Relaxed structures: amorphous Ti43Ge30Bi27 oxide

A learned potential made each cell by melting and quenching, and DFT then relaxed it at 0 K.

A cell of the glass, with its volume free (Bi10Ge10O65Ti15), relaxed in r2SCAN+rVV10:
100
Lattice="11.128 0 0 0 11.128 0 0 0 11.128" pbc="T T T"
O 10.488 8.43 0.07
O 1.076 10.733 0.197
Ti 10.406 6.606 0.337
O 4.626 2.203 0.44
Bi 5.782 0.215 0.454
Ti 0.333 3.829 0.743
O 6.905 6.493 0.739
O 6.893 9.424 0.949
Ge 10.899 9.904 0.927
Ge 5.952 7.934 1.009
O 9.388 10.792 1.02
Bi 2.567 0.869 1.144
O 10.734 2.245 1.124
Bi 8.581 2.39 1.114
O 9.845 4.788 1.12
O 2.148 8.283 1.127
Ge 4.49 3.941 1.263
O 4.006 5.675 1.615
O 6.195 3.934 1.895
O 7.27 0.851 2.206
O 0.054 6.759 2.172
O 4.365 10.938 2.211
O 1.154 4.035 2.342
Ti 8.241 10.198 2.362
O 3.54 3.134 2.541
O 5.498 7.853 2.704
Ti 1.319 7.965 2.749
O 0.341 9.595 2.653
O 8.675 8.504 2.821
O 8.528 3.362 3.049
Ti 4.099 6.545 3.12
Ge 6.858 4.549 3.406
Bi 10.215 4.931 3.411
O 8.053 5.845 3.607
O 2.934 7.876 3.613
Ti 5.105 10.754 3.826
O 9.227 11.03 3.774
Ti 2.385 3.432 3.941
O 6.771 10.077 3.891
O 2.922 5.326 4.128
O 5.426 5.631 4.157
O 5.413 1.304 4.389
Bi 7.422 7.86 4.395
Bi 7.627 1.34 4.628
O 2.534 1.666 4.562
O 0.509 3.424 4.776
O 0.637 7.839 4.763
O 6.777 3.609 4.928
Bi 10.726 9.965 4.879
O 4.122 10.235 5.302
O 9.177 8.669 5.648
O 3.621 3.607 5.674
Ti 4.09 5.295 5.724
O 9.368 4.232 5.808
Bi 3.918 1.483 6.185
Ge 10.664 3.102 6.187
Ti 7.555 4.492 6.356
Ti 1.361 7.482 6.402
O 5.082 7.673 6.384
O 6.912 0.337 6.546
O 9.999 1.429 6.465
O 2.713 6.2 6.636
Ge 4.283 9.208 6.721
O 5.694 5.278 6.81
O 7.934 6.37 6.774
O 2.579 8.913 6.943
O 0.251 9.214 7.244
O 7.588 3.187 7.489
O 0.206 6.554 7.461
Ge 6.345 6.921 7.49
O 2.297 0.493 7.597
O 0.374 3.36 7.698
Bi 9.368 8.098 7.756
O 7.12 8.565 7.846
O 4.973 10.119 8.016
Ti 6.859 10.515 7.988
O 8.9 10.396 8.067
Ge 9.746 0.789 8.167
Ti 1.525 10.069 8.234
O 2.888 3.114 8.256
O 5.484 2.509 8.749
Bi 1.448 5.106 8.72
O 0.213 0.441 8.831
Ti 1.5 1.978 8.846
Ge 7.276 2.415 9.066
O 6.322 6.308 9.143
O 9.081 2.003 9.223
O 6.947 0.614 9.41
O 2.175 8.873 9.481
Ti 4.067 2.862 9.736
O 2.663 1.53 10.15
O 0.935 3.342 10.116
O 9.058 6.281 10.101
O 7.38 3.711 10.321
Ti 7.417 5.613 10.365
O 4.107 4.413 10.645
O 0.656 5.807 10.732
O 4.656 8.035 10.94
Ge 3.118 8.921 10.96
O 3.714 10.578 11.001

A cell of the glass, with its volume free (Bi10Ge11O67Ti15), relaxed in r2SCAN+rVV10:
103
Lattice="11.1054 0 0 0 11.1054 0 0 0 11.1054" pbc="T T T"
O 3.501 6.416 0.034
O 3.862 3.651 0.109
O 8.203 7.078 0.17
O 10.506 8.797 0.233
Ge 5.806 11.021 0.23
O 6.128 5.254 0.251
Ge 7.288 2.346 0.42
Ti 9.187 10.165 0.396
O 2.342 8.956 0.537
O 7.471 0.546 0.567
O 4.607 1.026 0.932
Bi 10.316 6.493 0.998
Bi 0.411 2.267 1.271
O 5.502 9.73 1.339
Ti 3.098 7.542 1.438
Ti 6.996 6.252 1.472
O 6.604 2.938 1.843
O 5.181 7.124 1.805
O 0.664 10.756 1.786
O 8.569 5.289 1.891
Bi 4.428 2.936 2.025
O 2.285 1.982 2.158
O 0.544 4.321 2.186
O 1.645 6.785 2.197
Bi 2.977 10.973 2.174
O 9.259 9.924 2.275
O 7.323 8.034 2.542
Ti 5.474 8.581 2.83
O 10.374 1.395 3.041
O 9.979 7.244 2.995
O 3.579 8.714 2.955
O 3.682 5.34 3.058
Ti 1.757 5.173 3.226
O 6.523 5.276 3.323
Ge 8.811 8.488 3.433
Ti 10.852 10.56 3.422
O 3.814 0.543 4.13
Bi 8.618 5.091 4.098
O 1.033 9.454 4.085
O 8.524 2.821 4.196
Ge 5.028 5.707 4.165
O 5.218 7.411 4.527
O 2.121 3.88 4.639
O 9.571 9.613 4.602
O 6.015 9.8 4.578
Ge 10.176 2.064 4.687
O 1.042 6.099 4.761
O 6.143 1.682 4.868
O 8.03 7.5 4.932
O 0.441 0.746 5.011
Ge 5.209 0.198 5.097
O 10.694 3.677 5.138
Bi 2.337 8.185 5.096
O 4.752 4.832 5.675
Ti 7.545 2.367 5.77
Ge 0.879 4.658 5.898
Ti 6.61 8.38 5.885
O 9.191 1.341 6.026
Bi 3.538 3.025 6.101
O 7.437 4.195 6.069
O 2.395 10.151 6.37
Ge 0.866 11.006 6.52
Bi 9.707 8.192 6.615
O 4.941 0.363 6.846
O 7.763 9.268 6.879
O 6.38 6.703 7.006
O 1.19 7.744 6.956
O 4.978 8.728 7.049
O 1.996 4.075 7.229
O 10.927 5.302 7.207
O 10.563 10.175 7.151
Ti 6.291 4.814 7.39
O 7.252 1.525 7.549
O 5.313 3.233 7.57
O 1.015 1.124 7.788
Bi 9.241 0.699 8.187
Ge 5.115 7.323 8.234
Bi 3.776 10.206 8.203
O 9.765 2.822 8.36
Ti 5.649 1.645 8.547
O 4.781 5.57 8.617
O 9.12 7.488 8.606
O 3.669 1.65 8.684
Ti 1.651 7.724 8.672
O 7.459 4.644 8.785
Ti 0.473 4.71 8.84
O 3.455 7.87 8.761
Ti 1.965 1.727 9.273
O 1.144 9.362 9.256
Ge 8.876 3.868 9.44
O 1.25 6.167 9.525
O 6.14 7.816 9.578
O 5.572 10.983 9.585
Ge 7.893 7.929 9.724
O 1.22 3.264 9.844
O 10.086 5.038 9.913
O 6.297 2.415 10.045
O 8.047 9.625 10.183
Ti 4.53 5.137 10.499
O 1.834 0.542 10.624
O 10.306 0.17 10.706
O 8.808 2.981 10.986
Ti 0.862 9.967 10.98

A cell of the glass, with its volume free (Bi8Ge11O64Ti15), relaxed in r2SCAN+rVV10:
98
Lattice="11.148 0 0 0 11.148 0 0 0 11.148" pbc="T T T"
Ge 4.63 6.9 0.025
Ge 9.314 3.614 0.192
Bi 2.8 10.035 0.207
Bi 1.776 5.433 0.316
O 9.692 9.506 0.272
O 4.757 2.319 0.752
O 7.864 2.504 0.818
O 2.365 1.162 0.898
O 6.186 6.919 0.885
O 3.785 8.206 0.902
O 10.459 2.312 0.958
O 4.046 5.419 1.054
Ti 11.033 8.841 1.255
Bi 8.985 0.556 1.373
O 9.645 4.532 1.804
O 10.864 7.124 1.775
Ti 6.235 2.352 1.863
O 6.874 0.471 1.988
O 1.557 9.678 2.058
O 1.332 3.45 2.517
O 6.209 4.096 2.509
Ge 10.697 3.241 2.562
Ge 4.733 5.012 2.647
Ti 6.577 7.438 2.566
O 8.245 6.73 2.663
O 6.173 9.161 2.665
O 10.383 9.854 2.787
Bi 3.134 1.68 2.908
O 4.006 10.705 2.888
Ti 9.88 6.163 2.955
O 1.991 6.417 3.19
Bi 3.285 8.305 3.167
O 9.632 2.114 3.417
O 5.061 6.585 3.372
Ti 5.763 10.89 3.364
O 5.472 1.673 3.479
O 3.526 4.159 3.58
Ge 0.615 10.305 3.766
O 10.858 4.708 3.896
Ti 1.734 4.85 3.896
O 1.414 0.773 3.952
O 1.586 9.029 4.577
O 9.829 6.995 4.718
O 6.943 7.663 4.854
O 6.116 10.269 5.145
Bi 8.889 3.003 5.284
O 10.975 10.863 5.336
O 3.979 8.655 5.424
Ge 8.577 7.91 5.55
O 10.945 2.604 5.743
O 1.809 4.888 5.737
O 8.916 9.601 5.747
O 8.203 1.144 5.88
Ti 0.866 1.245 5.864
Ge 5.68 8.489 5.888
Ti 2.325 9.142 6.316
O 2.526 10.878 6.615
Ti 7.336 10.901 6.628
O 2.366 2.215 6.837
Bi 10.593 5.954 7.015
O 5.259 7.053 7.02
O 0.528 8.855 7.009
Ti 10.314 10.22 7.063
Ge 2.248 3.949 7.153
O 8.719 7.22 7.178
O 9.202 4.363 7.335
O 6.687 9.012 7.26
O 0.276 0.567 7.543
O 6.1 0.411 7.715
O 3.568 4.847 7.826
O 2.645 7.846 7.77
O 8.705 10.636 8.014
O 0.751 4.119 8.101
Ti 3.936 6.613 8.243
Ti 2.185 0.64 8.376
Ti 6.945 7.46 8.434
O 7.003 5.674 8.461
O 6.834 2.9 8.758
Ti 8.02 4.227 8.824
O 0.185 6.81 8.94
Ti 0.917 8.391 8.97
O 10.533 9.513 8.966
O 2.137 10.172 9.116
Ge 0.142 3.111 9.449
O 3.722 1.245 9.471
O 5.264 7.399 9.523
O 1.227 1.747 9.586
O 9.562 2.748 9.578
O 7.902 8.403 9.641
Bi 6.274 1.135 9.66
Ge 8.929 9.823 9.74
O 3.147 6.47 10.073
O 8.187 0.137 10.445
O 2.669 3.779 10.494
O 8.357 4.836 10.52
O 11.134 4.346 10.707
Ge 3.201 2.203 10.878
O 1.12 8.63 10.91

A cell of the glass, with its volume free (Bi10Ge10O65Ti15), relaxed in r2SCAN+rVV10:
100
Lattice="11.0174 0 0 0 11.0174 0 0 0 11.0174" pbc="T T T"
O 3.72 7.785 0.228
Ti 5.601 7.088 0.274
O 9.568 9.419 0.353
O 5.539 2.689 0.515
O 8.309 3.569 0.474
O 2.096 1.313 0.829
O 3.165 4.388 0.938
Ge 7.869 9.037 0.932
O 8.257 0.861 1.042
Bi 8.817 5.648 1.109
Ti 7.219 2.389 1.254
O 3.5 9.932 1.29
O 5.958 8.758 1.399
Bi 0.13 0.8 1.497
O 10.922 2.853 1.892
O 5.422 6.191 1.936
O 2.226 6.569 1.853
Ge 3.097 8.227 1.916
Ge 3.046 0.489 2.033
O 9.997 7.17 2.308
O 1.429 8.707 2.465
Ge 2.603 4.773 2.622
O 7.893 9.291 2.712
O 4.464 1.009 2.831
Ti 0.609 6.976 2.927
O 7.136 2.469 3.04
O 0.811 5.024 2.975
O 1.727 0.111 3.214
O 9.111 4.679 3.198
Ge 5.995 8.883 3.17
O 4.226 8.205 3.308
O 2.708 3.185 3.408
Ge 10.601 3.651 3.412
Ti 5.12 6.209 3.705
O 3.379 5.705 3.961
O 10.247 10.103 3.982
Bi 8.242 0.259 4.069
Ti 0.917 9.672 4.102
O 6.546 7.481 4.168
O 9.712 2.109 4.256
O 5.828 4.67 4.282
O 5.938 10.2 4.347
Bi 4.211 2.273 4.558
O 0.553 7.678 4.597
Bi 7.715 3.852 4.711
Bi 8.886 7.7 4.826
O 10.953 3.94 5.171
O 2.451 1.404 5.489
O 8.087 9.661 5.795
O 1.613 9.935 5.818
O 7.351 1.266 6.026
O 8.224 5.872 5.977
Ti 10.253 2.386 6.113
Ti 5.839 9.744 6.215
O 10.369 0.518 6.374
O 3.743 3.734 6.606
O 4.961 8.194 6.587
O 4.556 10.958 6.606
Bi 1.716 4.533 6.662
O 10.061 8.301 6.667
Ti 1.52 0.691 6.757
O 0.776 2.527 7.141
Ti 9.569 9.965 7.109
O 9.004 3.003 7.245
Bi 1.259 8.209 7.212
O 6.628 3.888 7.326
Ti 7.279 2.089 7.582
Ti 7.499 5.785 7.666
O 5.444 5.846 7.833
Ge 4.888 4.038 7.886
O 6.53 10.157 7.917
O 2.88 6.307 8.022
O 7.623 7.575 7.983
O 5.371 2.043 8.131
Ge 4.353 7.343 8.058
O 0.367 10.009 8.11
Ge 4.305 0.637 8.229
O 2.575 0.843 8.219
O 0.628 4.816 8.565
O 3.115 8.741 8.576
O 8.978 9.843 8.856
O 8.534 5.155 8.974
Ti 7.075 8.912 9.055
O 7.982 1.524 9.2
O 3.902 3.863 9.363
O 0.269 7.723 9.415
O 5.407 7.992 9.447
Bi 9.94 3.676 9.514
O 4.472 10.844 9.775
Ti 10.901 9.472 9.914
Bi 1.462 6.033 10.125
Ti 8.672 0.295 10.329
O 10.476 0.579 10.305
Ti 3.326 9.511 10.27
O 5.618 5.415 10.602
O 1.547 9.76 10.589
O 7.182 10.055 10.617
Ge 4.58 4.019 10.989
O 10.595 5.218 11.006
O 7.531 7.497 11.01

A cell of the glass, with its volume free (Bi10Ge10O65Ti15), relaxed in r2SCAN+rVV10:
100
Lattice="11.2361 0 0 0 11.2361 0 0 0 11.2361" pbc="T T T"
Ti 2.883 4.036 0.007
O 2.549 10.429 0.058
O 6.462 5.896 0.167
O 4.73 3.579 0.31
O 6.044 8.661 0.329
O 9.319 1.47 0.351
Ge 5.197 7.079 0.576
Bi 1.193 1.191 0.731
O 11.084 7.603 0.75
O 3.663 6.019 0.886
Ti 1.616 7.088 0.854
Ge 8.267 2.627 1.172
O 2.074 3.176 1.413
Bi 6.838 10.515 1.483
O 8.494 8.548 1.6
O 10.804 10.379 1.569
O 4.801 11.169 1.709
O 6.951 1.687 1.824
O 2.505 8.359 1.756
Ge 10.227 8.706 1.75
Ti 3.269 10.248 1.975
O 2.165 0.317 2.421
O 8.996 3.601 2.4
O 11.015 1.775 2.451
O 1.572 5.985 2.48
O 5.028 7.238 2.455
Bi 0.142 4.164 2.756
Ti 3.39 6.15 2.815
Ge 10.236 0.262 2.884
Bi 5.242 2.4 2.986
O 8.605 10.926 3.197
O 6.546 9.295 3.398
O 10.239 8.289 3.483
O 3.816 4.547 3.565
Ti 8.182 8.314 3.612
O 3.774 9.673 3.722
O 6.704 3.818 3.936
O 7.659 6.718 3.887
Ti 4.98 8.396 4.027
Ti 8.472 3.571 4.295
O 11.09 11.013 4.339
O 9.964 4.716 4.431
O 3.363 7.092 4.387
O 5.933 1.171 4.627
O 9.026 1.881 4.644
O 1.217 3.766 4.618
Bi 0.873 9.096 4.617
O 3.626 2.306 5.008
Ge 2.924 3.882 4.962
Bi 7.905 0.146 5.381
O 8.316 8.939 5.436
O 0.92 6.548 5.644
O 5.505 7.788 5.664
Bi 0.072 1.512 5.82
Bi 6.679 5.886 5.804
Ti 2.595 6.928 6.123
Ti 4.986 1.644 6.2
O 2.565 8.816 6.204
O 8.281 3.832 6.408
O 3.224 4.931 6.357
O 10.914 8.853 6.377
O 4.167 0.043 6.508
Bi 10.758 5.099 6.549
O 5.635 3.639 6.575
O 1.129 10.999 6.578
Ge 9.288 8.25 6.71
O 9.804 0.311 6.832
O 9.01 6.527 6.764
O 6.675 1.362 7.087
Ti 2.819 10.395 7.263
O 1.003 2.622 7.566
Ti 7.29 2.972 7.679
O 5.337 5.987 7.672
O 3.872 2.575 7.805
Ge 4.498 4.355 7.862
O 2.999 7.01 7.914
Ti 10.884 10.319 7.875
O 9.318 9.131 8.245
O 0.5 5.926 8.403
Ti 4.87 7.699 8.437
O 6.541 8.41 8.401
Ge 2.328 2.079 8.55
O 2.541 0.363 8.726
O 3.768 9.376 8.695
O 1.107 9.497 8.68
O 8.459 2.187 8.856
O 6.045 3.902 9.031
O 3.324 4.73 9.229
Ti 1.976 6.146 9.253
O 10.569 0.107 9.415
Ti 8.989 0.792 9.898
Ge 2.406 9.473 9.865
O 4.622 7.189 10.068
Bi 7.813 8.508 10.056
O 2.215 2.574 10.236
O 7.819 10.648 10.245
O 2.064 7.78 10.357
Ge 6.141 4.278 10.777
O 1.533 5.371 10.994
O 7.707 3.606 11.097

A cell of the glass, with its volume free (Bi8Ge11O64Ti15), relaxed in r2SCAN+rVV10:
98
Lattice="10.9795 0 0 0 10.9795 0 0 0 10.9795" pbc="T T T"
O 10.971 0.843 0.011
O 6.453 10.299 0.013
O 3.978 3.18 0.119
Ge 8.116 9.717 0.104
O 0.03 7.64 0.312
O 5.294 7.961 0.321
Ge 2.933 1.778 0.465
O 9.232 3.024 0.482
O 8.877 5.737 0.482
Ti 10.927 2.385 0.903
O 3.618 0.458 1.346
O 2.052 8.806 1.288
O 1.765 2.525 1.503
O 8.904 9.589 1.623
Ti 7.819 2.607 1.662
O 6.204 3.659 1.683
O 0.239 4.569 1.775
Ge 9.612 5.19 1.982
Ge 5.315 7.778 2.088
O 4.581 6.19 2.299
O 10.334 1.95 2.647
O 7.665 1.224 2.687
O 6.958 7.66 2.738
Bi 0.463 8.67 2.741
O 8.545 4.035 2.759
O 4.676 9.255 2.762
Ti 3.196 10.429 2.866
O 1.237 10.805 2.9
O 9.6 6.59 3.051
Bi 1.677 4.365 3.371
Bi 7.786 10.155 3.482
Bi 5.301 4.589 3.603
Ti 10.907 0.805 3.883
O 1.654 6.513 3.923
Ti 8.051 6.86 4.028
O 2.386 8.955 3.977
O 9.857 10.279 4.037
O 3.668 0.579 4.251
O 7.016 5.401 4.445
O 0.095 4.34 4.723
Ge 2.876 7.478 4.773
O 1.187 1.691 4.874
O 8.307 8.288 5.039
Bi 8.676 3.581 5.061
O 4.386 6.597 5.108
O 6.743 2.597 5.223
Ge 2.812 1.547 5.448
O 3.227 3.297 5.371
O 9.584 1.517 5.543
O 9.294 5.958 5.857
O 7.465 10.726 5.865
O 5.173 9.106 6.15
Ti 0.029 5.334 6.265
O 1.993 5.398 6.454
O 2.768 8.107 6.483
O 5.225 4.245 6.664
Ge 8.825 0.528 6.756
Ge 3.49 4.431 6.844
Ge 5.972 10.491 6.786
O 5.192 1.099 6.906
Ti 5.115 7.373 6.874
Ti 6.427 2.909 6.97
O 6.767 6.929 6.989
O 0.292 7.09 7.022
O 2.699 1.03 7.137
Bi 8.831 7.727 7.135
O 7.933 3.921 7.269
O 10.921 4.063 7.622
Ti 1.993 6.997 7.644
O 9.68 10.275 7.62
O 3.82 6.005 7.836
O 7.758 1.431 7.931
O 2.959 3.409 8.206
O 10.865 1.515 8.34
Ti 3.921 1.586 8.445
O 6.455 10.071 8.441
Ti 1.133 2.771 8.721
O 4.99 7.919 8.785
O 5.614 2.55 8.889
O 9.559 6.189 8.944
Bi 9.208 4.048 9.095
Ti 10.455 0.03 9.348
Ti 6.73 0.82 9.482
O 1.98 7.18 9.495
O 0.534 9.577 9.533
O 4.773 0.405 9.588
O 2.4 1.515 9.745
Ti 4.974 9.418 9.933
O 8.639 0.06 10.008
O 6.06 5.036 10.079
Bi 4.294 6.302 10.102
O 8.377 8.266 10.11
O 3.221 9.393 10.091
O 0.476 3.5 10.155
Ge 9.58 7.04 10.501
Ge 1.601 8.603 10.561
Ti 5.72 3.445 10.785
O 6.986 2.028 10.909
